Relaxed structures: amorphous Al63La37 oxynitride with 29% N

A learned potential made each cell by melting and quenching, and DFT then relaxed it at 0 K.

A cell of the glass, with its volume free (Al26La16N16O39), relaxed in r2SCAN+rVV10:
97
Lattice="11.073 0 0 0 11.073 0 0 0 11.073" pbc="T T T"
N 3.5 6.493 0.091
La 8.717 9.864 0.307
La 2.825 8.818 0.507
Al 7.226 4.093 0.562
O 6.067 10.741 0.62
La 4.804 1.65 0.677
Al 7.674 7.015 0.916
La 9.864 2.23 1.013
O 9.408 7.666 0.971
O 0.561 0.205 1.07
O 5.575 3.844 1.094
O 0.091 4.186 1.299
La 3.555 4.796 1.736
O 3.791 10.815 1.721
O 8.79 0.44 1.874
O 8.235 3.818 2.004
Al 5.506 10.118 2.236
O 7.202 9.389 2.362
O 1.766 8.274 2.544
O 3.44 2.363 2.665
N 7.502 6.582 2.735
La 1.864 0.531 2.915
O 4.649 8.697 2.946
Al 0.179 4.192 3.076
La 10.753 7.373 3.155
Al 8.236 5.001 3.339
O 1.607 5.235 3.257
Al 8.024 10.878 3.318
O 0.014 2.409 3.427
O 6.238 0.244 3.542
Al 7.532 8.185 3.58
Al 3.082 8.348 3.71
N 9.995 5.252 3.857
O 8.945 9.389 4.027
Al 3.732 2.815 4.35
O 2.803 9.963 4.449
N 4.091 4.559 4.451
O 8.748 1.003 4.553
Al 10.468 1.376 4.778
Al 2.491 5.46 4.793
O 7.51 4.507 4.934
N 0.288 10.839 5.002
N 3.204 7.13 5.051
O 6.745 8.222 5.126
O 2.294 2.119 5.245
La 6.982 2.224 5.39
Al 10.11 9.533 5.391
La 4.993 10.049 5.38
O 4.716 1.851 5.534
La 5.618 6.118 5.476
O 10.317 7.732 5.489
Al 1.812 10.271 5.9
N 1.224 4.869 6.109
La 9.869 5.435 6.196
O 10.683 2.352 6.297
Al 1.247 3.049 6.305
O 6.572 11.005 6.648
Al 3.429 1.632 6.781
Al 3.136 7.704 6.814
O 1.674 8.739 6.789
O 4.813 8.281 7.018
N 3.039 10.986 7.038
O 9.632 9.94 7.054
La 7.547 8.839 7.36
O 7.439 2.014 7.832
N 2.555 3.028 7.817
Al 2.043 4.966 7.763
O 6.99 6.608 7.753
La 9.643 1.047 8.204
O 8.611 4.382 8.248
N 2.952 6.487 8.179
Al 6.392 0.619 8.286
La 0.159 8.591 8.469
O 9.539 6.998 8.654
N 5.542 4.147 8.821
Al 3.546 10.726 8.789
N 4.709 1.172 8.871
Al 7.227 3.418 8.904
Al 8.139 5.944 8.894
Al 4.181 2.973 8.993
N 7.343 10.422 9.228
N 1.126 4.864 9.407
La 5.165 6.494 9.399
Al 1.545 3.087 9.61
O 4.442 9.395 9.669
N 0.168 1.924 9.812
O 10.402 10.392 9.758
O 2.096 10.493 9.811
Al 2.202 6.303 9.895
Al 6.041 9.693 10.295
Al 0.699 0.281 10.408
O 0.988 7.526 10.401
O 7.758 2.779 10.522
O 3.122 2.965 10.513
N 7.753 5.641 10.711
La 10.422 5.731 10.794
O 6.745 8.176 10.932

A cell of the glass, with its volume free (Al27La15N16O39), relaxed in r2SCAN+rVV10:
97
Lattice="10.8928 0 0 0 10.8928 0 0 0 10.8928" pbc="T T T"
Al 5.213 5.496 0.112
N 8.356 2.444 0.191
Al 3.011 10.852 0.21
N 2.09 6.088 0.572
O 6.639 8.471 0.705
Al 7.26 3.655 0.975
Al 1.5 2.062 1.051
O 5.67 2.964 1.175
O 9.849 10.827 1.22
N 0.778 8.56 1.299
O 10.777 2.597 1.351
N 2.531 3.512 1.377
Al 9.349 1.599 1.467
La 6.045 10.856 1.545
O 3.964 9.966 1.58
O 1.865 0.43 1.66
O 4.91 5.764 1.821
La 3.462 7.757 1.762
Al 0.456 10.245 2.038
Al 1.737 5.051 2.062
O 0.011 5.579 2.218
O 8.952 7.719 2.265
Al 10.704 7.403 2.419
La 7.024 6.45 2.478
O 7.826 4.157 2.611
O 8.604 1.53 3.151
La 4.405 3.446 3.193
O 5.263 1.164 3.376
O 2.448 5.333 3.655
O 6.706 9.386 3.739
N 0.333 10.62 3.84
Al 8.486 3.229 4.006
O 4.055 8.183 4.001
N 0.108 7.658 4.197
La 3.129 10.877 4.156
Al 10.117 1.119 4.39
N 10.228 3.029 4.595
O 5.49 5.099 4.579
La 0.079 5.285 4.674
La 8.64 8.317 4.685
O 3.112 2.163 4.881
Al 5.466 8.786 4.884
O 8.411 5.916 5.101
Al 0.56 9.211 5.051
La 6.842 0.692 5.164
La 3.613 6.334 5.426
O 7.486 3.199 5.537
Al 6.752 5.551 5.789
O 4.922 10.213 5.77
N 9.22 0.633 5.891
N 6.152 7.384 5.879
O 1.999 9.626 5.976
O 10.21 8.983 6.395
Al 3.69 2.479 6.483
O 5.386 1.962 6.667
O 0.904 5.745 6.78
O 3.622 4.174 6.87
O 7.493 9.649 6.939
La 9.829 2.873 6.98
Al 9.139 10.262 7.181
Al 6.661 2.98 7.36
Al 6.629 8.19 7.446
N 6.395 4.829 7.616
O 3.015 1.611 7.871
O 8 1.94 8.003
O 3.622 6.389 7.996
O 0.367 1.574 8.066
La 10.088 7.134 8.051
Al 4.599 4.862 8.168
Al 1.87 5.742 8.239
La 1.273 10.242 8.154
La 4.957 0.121 8.454
O 5.242 8.635 8.512
O 9.141 4.912 8.646
Al 1.706 2.372 8.846
O 9.812 9.768 8.778
N 7.529 7.388 8.875
Al 7.503 5.523 9.04
N 1.531 7.49 8.962
Al 3.463 7.94 9.108
O 6.002 2.37 9.206
N 1.43 4.182 9.244
N 3.101 9.709 9.645
Al 7.572 1.585 9.684
N 4.274 4.328 9.935
Al 6.142 7.98 9.989
O 7.107 10.825 10.088
O 1.849 1.407 10.32
O 10.173 6.902 10.441
O 4.628 7.107 10.383
Al 4.88 2.683 10.522
Al 2.59 4.506 10.662
Al 0.991 7.386 10.737
O 4.405 1.027 10.776
La 10.131 4.512 10.797
N 7.064 5.244 10.883
La 8.931 9.028 10.881

A cell of the glass, with its volume free (Al26La16N16O39), relaxed in r2SCAN+rVV10:
97
Lattice="11.0678 0 0 0 11.0678 0 0 0 11.0678" pbc="T T T"
O 8.098 4.517 0.275
Al 5.749 3.029 0.368
La 3.99 6.436 0.525
Al 1.486 9.088 0.63
O 4.764 8.636 0.795
O 7.027 7.026 0.87
O 10.532 0.344 1.06
Al 6.501 8.652 1.131
La 8.009 0.372 1.194
Al 2.474 3.612 1.24
O 11.016 8.56 1.308
O 4.231 3.251 1.47
Al 7.979 5.751 1.522
Al 2.797 0.693 1.646
O 10.194 3.297 1.623
N 6.643 2.251 1.873
N 1.783 5.197 1.946
N 2.285 10.032 1.935
Al 10.987 1.729 1.984
N 1.676 2.163 2.105
O 9.731 5.911 2.06
Al 0.032 4.78 2.464
O 6.666 9.543 2.681
Al 5.046 2.292 2.757
O 4.037 0.821 2.975
O 4.157 6.642 2.95
O 7.359 5.303 3.097
La 4.026 9.103 3.098
La 0.258 9.898 3.206
La 8.275 3.134 3.442
Al 2.536 6.015 3.455
N 10.563 1.392 3.773
Al 0.957 2.624 4.018
O 1.809 7.531 4.012
N 0.085 4.323 4.205
O 5.021 3.126 4.291
La 8.977 6.552 4.529
O 9.515 8.86 4.555
Al 3.343 0.565 4.701
O 7.915 1.114 4.848
O 3.016 5.059 4.932
La 5.621 5.656 4.855
O 6.943 7.508 4.942
N 2.13 10.273 4.891
La 7.079 9.772 4.997
N 2.324 2.117 5.132
Al 3.549 3.411 5.278
Al 9.624 1.235 5.392
O 7.546 4.029 5.445
Al 2.067 8.532 5.448
N 4.938 11.016 5.528
Al 10.22 9.219 6.133
O 9.947 2.73 6.343
La 6.28 2.027 6.409
La 0.674 5.16 6.364
O 0.581 8.256 6.372
N 3.501 8.211 6.509
N 10.071 10.97 6.563
O 4.413 3.353 6.799
Al 8.73 3.972 6.814
N 9.424 5.709 6.811
Al 4.138 10.002 6.867
La 1.177 1.094 7.062
O 5.661 6.054 7.272
O 9.064 8.663 7.382
Al 4.801 7.535 7.621
O 1.628 3.771 7.936
O 5.502 9.165 7.884
Al 9.699 7.072 8.035
Al 8.991 10.43 8.053
O 7.518 0.41 8.173
N 7.611 3.399 8.168
N 3.138 10.886 8.211
La 3.884 4.489 8.641
O 0.312 6.832 8.59
La 1.982 8.363 8.644
O 3.955 6.904 9.087
Al 7.702 1.916 9.222
La 7.191 5.527 9.209
N 0.881 1.535 9.536
O 9.881 10.313 9.49
Al 1.041 3.355 9.576
O 8.923 6.889 9.587
Al 2.307 0.396 9.784
La 5.312 10.604 9.785
O 6.143 1.8 10.166
O 10.733 4.263 10.178
O 1.432 10.015 10.235
Al 10.512 0.623 10.302
N 9.012 1.775 10.478
O 2.441 3.906 10.543
O 5.384 4.534 10.515
Al 9.451 3.439 11.026
La 10.822 6.668 10.979
O 2.027 7.555 10.972
O 7.08 9.85 11.047
O 3.476 0.743 11.065

A cell of the glass, with its volume free (Al27La15N16O39), relaxed in r2SCAN+rVV10:
97
Lattice="10.9796 0 0 0 10.9796 0 0 0 10.9796" pbc="T T T"
Al 2.89 9.666 0.115
La 4.299 4.727 0.244
Al 9.649 5.397 0.318
Al 9.626 2.484 0.475
Al 1.41 1.823 0.592
O 2.091 0.177 0.651
N 6.378 0.35 0.721
N 10.755 3.966 0.662
Al 6.853 6.485 0.802
O 10.638 6.829 0.805
O 7.382 8.161 1.104
O 10.036 9.777 1.164
Al 1.447 7.135 1.339
N 8.234 5.447 1.394
O 4.121 9.461 1.38
N 2.308 5.449 1.481
La 4.289 0.957 1.812
O 9.11 1.764 2.006
Al 1.102 4.129 1.98
O 5.7 5.782 2.066
La 7.993 10.532 2.07
O 4.964 3.163 2.311
N 1.301 2.234 2.362
La 0.698 10.564 2.633
La 9.268 7.442 2.729
Al 7.241 5.006 2.836
N 1.433 8.13 2.925
O 6.016 0.772 3.716
Al 8.778 2.256 3.696
La 3.872 5.018 3.701
O 3.344 0.174 3.786
Al 5.796 2.541 3.791
O 1.17 4.421 3.835
La 3.594 8.899 3.837
N 7.369 3.481 3.953
O 6.919 9.14 4.041
O 10.048 9.261 4.033
Al 0.935 2.606 4.142
N 7.714 6.18 4.206
O 8.472 0.565 4.326
Al 0.549 8.341 4.566
N 10.193 2.532 4.755
Al 6.985 10.721 4.777
O 4.977 7.338 4.944
Al 6.738 7.565 4.889
N 4.438 2.797 4.958
O 10.947 6.758 5.175
Al 3.461 1.151 5.314
Al 1.08 5.427 5.289
Al 7.467 4.771 5.426
N 1.419 9.704 5.382
N 1.777 1.86 5.584
O 2.739 5.791 5.587
La 10.294 0.089 5.879
Al 10.057 3.267 6.402
Al 5.078 3.451 6.514
O 7.552 7.776 6.469
O 7.176 10.575 6.544
O 8.787 4.465 6.613
N 6.037 4.997 6.578
O 0.606 4.323 6.675
N 4.266 0.281 6.879
Al 1.985 3.082 6.873
La 4.351 6.519 7.21
O 10.477 8.864 7.209
Al 1.242 9.358 7.179
O 6.24 2.41 7.341
La 9.636 6.798 7.289
Al 6.035 0.701 7.36
O 3.578 3.587 7.503
O 9.994 1.958 7.601
Al 7.192 9.045 7.578
N 2.687 8.447 7.81
Al 3.97 9.729 7.928
O 5.492 8.793 8.027
O 0.736 10.729 8.338
O 1.493 2.492 8.484
Al 0.191 1.342 8.761
La 7.324 4.255 8.846
O 0.496 6.841 8.841
O 8.148 8.892 9.036
O 6.332 0.411 9.053
La 3.792 1.715 9.087
Al 2.126 7.45 9.243
O 3.035 5.913 9.341
O 9.34 5.331 9.526
La 1.014 4.634 9.589
O 3.808 10.274 9.672
O 5.571 2.892 10.134
La 10.368 8.879 10.069
O 6.124 6.07 10.232
O 8.257 2.458 10.333
Al 6.75 1.536 10.393
O 10.907 1.503 10.536
La 6.01 9.313 10.458
N 1.821 8.26 10.85
O 2.677 2.824 10.861

A cell of the glass, with its volume free (Al26La16N16O39), relaxed in r2SCAN+rVV10:
97
Lattice="11.0227 0 0 0 11.0227 0 0 0 11.0227" pbc="T T T"
O 4.645 8.636 0.121
O 8.706 6.144 0.4
Al 0.287 9.746 0.494
La 10.638 1.797 0.619
O 0.345 4.36 0.725
La 6.169 10.58 0.738
O 10.806 8.082 0.912
Al 3.912 1.805 1.022
La 7.301 3.578 0.991
N 3.127 3.429 1.286
O 5.253 6.522 1.721
O 5.583 2.063 1.791
Al 4.427 8.066 1.789
Al 1.533 3.978 1.993
N 0.01 10.8 2.008
O 9.129 2.949 2.078
O 3.674 0.475 2.266
La 10.525 6.135 2.261
O 1.947 5.626 2.597
O 2.889 8.235 2.574
O 5.615 9.077 2.607
O 7.948 10.341 2.612
La 4.36 4.606 2.995
O 6.82 4.535 3.174
Al 9.583 10.743 3.158
Al 4.814 1.366 3.349
N 0.716 3.18 3.405
O 9.072 7.423 3.44
La 6.868 7.031 3.536
Al 9.944 2.89 3.641
La 2.027 10.263 3.58
Al 2.308 6.982 3.687
Al 6.6 10.022 3.753
N 9.339 1.28 4.343
N 3.749 2.533 4.258
N 6.041 0.584 4.372
O 9.346 4.362 4.488
O 3.736 6.323 4.529
N 0.726 7.478 4.547
Al 1.907 2.495 4.62
O 10.111 9.831 4.706
Al 7.604 4.328 4.761
Al 9.939 8.007 4.863
Al 7.589 1.295 5.029
O 6.846 8.82 4.991
O 1.125 0.941 5.146
Al 10.469 0.406 5.561
O 7.098 2.911 5.645
O 6.836 5.689 5.585
N 2.881 9.34 5.792
La 0.233 5.188 6.024
O 2.029 3.435 6.142
Al 1.436 8.284 6.175
La 4.709 2.585 6.371
N 9.299 7.009 6.37
O 7.785 0.483 6.563
La 4.094 6.829 6.804
Al 7.646 6.291 7.065
N 1.76 6.77 7.138
La 6.54 9.697 7.117
O 0.166 9.095 7.206
O 10.415 0.704 7.316
Al 3.243 10.213 7.377
O 4.667 0.407 7.539
O 10.194 3.564 7.5
O 6.36 7.376 7.814
Al 9.863 8.021 7.772
La 1.121 2.361 7.915
O 4.5 4.622 7.867
La 8.379 2.122 8.026
O 8.613 9.183 8.163
N 1.942 0.061 8.313
Al 0.197 10.481 8.353
N 7.627 5.081 8.499
O 3.907 8.943 8.492
O 6.018 2.536 8.585
Al 6.006 4.293 8.772
O 1.175 4.796 8.943
Al 1.22 6.616 8.857
Al 5.434 0.943 9.114
N 10.483 7.144 9.268
N 6.985 0.032 9.578
La 9.867 4.773 9.629
Al 8.557 10.064 9.676
Al 2.482 0.411 10.02
O 2.559 6.978 10.007
N 10.35 10.489 10.033
Al 3.21 8.626 10.086
La 6.506 6.937 10.212
O 1.555 1.913 10.31
La 3.062 4.556 10.267
O 8.852 2.703 10.353
O 5.566 4.733 10.448
N 4.219 0.909 10.474
Al 9.556 7.65 10.793
O 8.103 8.706 10.792
O 2.038 9.822 10.836

A cell of the glass, with its volume free (Al27La15N16O39), relaxed in r2SCAN+rVV10:
97
Lattice="11.0275 0 0 0 11.0275 0 0 0 11.0275" pbc="T T T"
O 8.045 5.484 0.102
Al 0.25 3.063 0.358
Al 5.781 0.245 0.503
La 10.271 6.579 0.458
O 2.008 3.085 0.821
O 5.872 7.368 0.794
Al 10.913 0.198 0.921
Al 2.724 1.378 0.924
Al 3.576 4.118 0.869
La 8.048 3.325 1.169
O 10.28 1.864 1.303
O 10.513 4.416 1.267
Al 2.279 7.197 1.276
Al 7.304 6.444 1.381
O 6.764 1.356 1.48
O 3.224 8.712 1.473
O 5.856 9.86 1.549
La 8.432 9.556 1.647
N 3.125 5.66 1.744
Al 4.921 8.432 1.917
N 8.68 7.314 2.194
O 4.291 3.19 2.253
O 0.852 7.024 2.325
O 6.929 5.072 2.414
N 10.702 10.342 2.459
O 2.66 1.013 2.689
La 1.199 4.814 3.012
Al 6.761 1.148 3.258
La 4.89 5.145 3.428
O 4.77 7.685 3.492
La 1.727 9.801 3.491
Al 3.81 2.09 3.551
O 7.933 10.886 3.601
O 7.859 2.514 3.666
La 9.98 1.392 3.757
La 8.565 5.818 4.203
O 10.262 3.949 4.304
N 5.312 1.359 4.391
O 3.13 3.388 4.686
O 7.174 7.434 4.785
Al 5.547 7.984 5.049
O 6.457 4.72 5.2
O 1.017 5.53 5.422
La 8.35 9.334 5.428
O 5.83 9.636 5.416
N 2.951 10.906 5.542
O 10.213 10.852 5.453
Al 4.839 -0.001 5.64
O 1.363 8.611 5.619
O 0.507 2.228 5.917
Al 0.029 3.963 5.874
La 6.805 2.576 6.05
Al 0.492 7.182 6.143
N 9.717 7.265 6.155
N 4.975 7.015 6.488
Al 10.647 0.892 6.748
La 2.869 1.938 6.655
La 3.091 5.439 6.703
Al 6.15 5.555 6.766
Al 1.983 9.88 6.751
N 5.418 0.755 7.321
O 9.109 1.68 7.296
O 7.781 5.409 7.421
Al 9.467 5.986 7.425
N 10.294 4.325 7.507
N 5.146 4.24 7.66
O 7.817 9.786 7.699
O 1.057 6.886 7.794
O 2.089 3.733 7.865
O 3.092 9.165 7.91
N 0.79 11.001 7.895
Al 4.353 7.93 7.986
Al 6.341 10.503 8.386
Al 9.384 2.95 8.482
Al 0.647 4.046 8.752
La 9.553 9.008 8.838
N 3.568 6.558 8.954
O 9.319 6.519 9.11
O 5.466 8.94 9.06
Al 4.822 5.279 9.295
Al 7.845 5.386 9.336
O 6.32 6.34 9.322
La 5.517 2.343 9.39
O 7.981 3.535 9.401
Al 1.808 6.619 9.363
Al 0.343 0.735 9.537
N 10.872 2.57 9.603
O 6.671 0.204 9.979
O 0.934 5.212 10.01
Al 6.421 7.892 10.163
La 2.958 9.863 10.209
O 10.063 10.712 10.409
O 8.027 8.49 10.484
N 4.811 4.091 10.623
O 1.481 7.729 10.719
N 1.427 0.453 11.018
N 4.158 0.801 10.977
